Computed properties of Fe3CuSb4Te4 (Pm)

This crystal was modelled from CuSbTe (Pnma; itself a constructed crystal) by replacing 75% of the Cu by Fe in an ordered pattern.

How was it computed?
Structure relaxed by PBEsol in a DFT program. Relaxed separately: the machine-learned potential PET-OMat-S and the hybrid HISS.

Computing times, on virtual CPUs of a shared AMD EPYC server
Method | k-points | One run
PBEsol | 3×7×5 | 1.8 min on 2 CPUs
HISS | 3×7×5 | 2.6 min on 16 CPUs
HSE06 | 3×7×5 | 3 min on 16 CPUs
PET-OMat-S | n/a | under 1 s on 1 CPU
PBEsol+DMFT (w2dynamics) | 8×6×4 | not given
One run is the wall time to compute the 12-atom cell from scratch, at fixed geometry with those k-points, plus any analysis of its bands, orbitals and charges, which differs between methods. DMFT's k-points and times are for primitive cells, which can have fewer atoms, and one run covers its bands and all the iterations of its loop.

HISS is a doubly range-separated hybrid on PBE, with exact exchange only at middle range. The density of states is a broadened average over interpolated bands, and can be 20% or more from the value at the Fermi level itself. Bulk Fe3CuSb4Te4 was computed with parallel spins. At its relaxed geometry under PBEsol, the lower of two antiparallel starts ends about 60 meV per magnetic atom lower, so the moment, gap and stability given are not the ground state's.

Where are the atoms?
The crystal is monoclinic (Pm). Its primitive cell in extended XYZ format, in Å:
12
Lattice="12.9696 0 0.1447 0 4.2511 0 0.0683 0 5.9557" pbc="T T T"
Fe 2.335 1.063 0.674
Fe 10.667 3.188 5.461
Fe 8.791 1.063 2.436
Cu 4.242 3.188 3.656
Sb 0.343 1.063 2.075
Sb 12.66 3.188 4.077
Sb 6.315 3.188 5.089
Sb 6.806 1.063 0.996
Te 4.187 1.063 2.303
Te 8.886 3.188 3.726
Te 2.33 3.188 5.311
Te 10.665 1.063 0.798

What does the calculation predict?
Property | PBEsol | PET-OMat-S | HISS
Formation energy (eV/atom) | 0.248 | 0.197 | n/a
Spin moment per atom (μB) | 0.58 | n/a | 0.75
Volume per atom (Å³) | 27.36 | 29.49 | n/a
Bulk modulus (GPa) | 44 | 37 | n/a
Density of states within 0.4 eV of E_F (states/eV per atom) | 0.85 | n/a | n/a
Shear modulus (GPa) | 12 | 8 | n/a

It has no band gap in PBEsol, and the states at the Fermi level are mainly Fe d. Dynamical mean-field theory (PBEsol+DMFT in w2dynamics; U = 6.6 eV and J = 0.82 eV on Fe d; a static U of 2 eV on Sb p and 2 eV on Te p) describes the paramagnet at 600 K. Such results depend on U and J, and some true Mott insulators stay metals. The paramagnet is a bad metal, in which d electrons of Fe scatter too strongly to form quasiparticles, so it has no mass enhancement. It has unscreened d moments of up to 2.5 μB.

What is known of its stability?
At 0 K, PBEsol finds no imaginary vibration at the zone centre. In PBEsol it is unstable against its elements.